Relaxed structures: PtSTe on GeSe

In the stack, the two sheets are strained by up to about 3% to share a cell.

The stack (Ge24Pt17S17Se24Te17), relaxed in r2SCAN+rVV10:
99
Lattice="9.9249 0 0 -0.9726 20.9489 0 0 0 22.6753" pbc="T T F"
Ge 3.122 0.777 7.001
Ge 8.831 2.52 6.992
Ge 4.61 4.264 6.965
Ge 0.389 6.014 6.96
Ge 6.1 7.76 6.99
Ge 1.887 9.504 7.003
Ge 7.592 11.257 6.993
Ge 3.376 13.005 6.988
Ge 9.088 14.746 6.997
Ge 4.867 16.492 6.995
Ge 0.646 18.233 6.983
Ge 6.359 19.975 6.99
Se 9.664 0.094 7.148
Se 5.452 1.841 7.132
Se 1.236 3.592 7.131
Se 6.945 5.34 7.14
Se 2.725 7.086 7.133
Se 8.429 8.832 7.112
Se 4.215 10.578 7.127
Se 5.71 14.067 7.116
Se 1.492 15.808 7.065
Se 7.2 17.551 7.077
Se 2.98 19.299 7.139
Se 0.002 12.323 7.151
Se 4.117 4.447 9.422
Se -0.123 6.208 9.418
Se 2.594 0.975 9.484
Se 8.328 2.709 9.464
Se 5.566 7.961 9.468
Se 1.361 9.692 9.488
Se 7.088 11.433 9.47
Se 2.87 13.198 9.464
Se 8.576 14.95 9.482
Ge 2.002 15.623 9.542
Se 4.36 16.673 9.48
Se 0.133 18.405 9.461
Se 5.83 20.168 9.47
Ge 5.97 1.652 9.602
Ge 1.756 3.406 9.604
Ge 7.464 5.136 9.607
Ge 3.237 6.866 9.6
Ge 8.935 8.625 9.583
Ge 4.727 10.385 9.605
Ge 0.524 12.12 9.625
Ge 6.237 13.864 9.585
Ge 7.702 17.37 9.559
Ge 3.493 19.101 9.619
Ge -0.715 20.839 9.618
Te 4.545 0.991 13.012
Te 0.976 2.223 13.018
Te 7.337 3.466 13.025
Te 3.783 4.709 13.037
Te 0.235 5.928 13.034
Te 6.601 7.153 13.019
Te 3.033 8.393 13.02
Te 9.402 9.627 13.026
Te 5.838 10.851 13.024
Te 2.272 12.078 13.019
Te 8.637 13.309 13.011
Te 5.077 14.557 13.013
Te 1.523 15.789 13.031
Te 7.893 17.014 13.029
Te 4.324 18.256 13.025
Te 0.769 19.493 13.026
Te 7.146 20.719 13.016
Pt 0.31 0.17 14.476
Pt 6.673 1.396 14.46
Pt 3.113 2.634 14.456
Pt 9.476 3.865 14.463
Pt 5.921 5.101 14.473
Pt 2.36 6.336 14.479
Pt 8.726 7.564 14.468
Pt 5.166 8.792 14.463
Pt 1.605 10.029 14.47
Pt 7.967 11.259 14.468
Pt 4.407 12.492 14.458
Pt 0.844 13.719 14.458
Pt 7.211 14.949 14.459
Pt 3.654 16.191 14.468
Pt 0.093 17.427 14.469
Pt 6.461 18.657 14.459
Pt 2.898 19.888 14.469
S 2.444 0.58 15.675
S 8.797 1.806 15.674
S 5.235 3.036 15.669
S 1.678 4.269 15.671
S 8.05 5.504 15.672
S 4.491 6.745 15.681
S 0.924 7.974 15.683
S 7.289 9.198 15.676
S 3.731 10.436 15.672
S 0.168 11.668 15.674
S 6.53 12.895 15.669
S 2.974 14.131 15.667
S -0.588 15.359 15.669
S 5.78 16.596 15.669
S 2.214 17.833 15.679
S 8.581 19.06 15.678
S 5.031 20.289 15.667
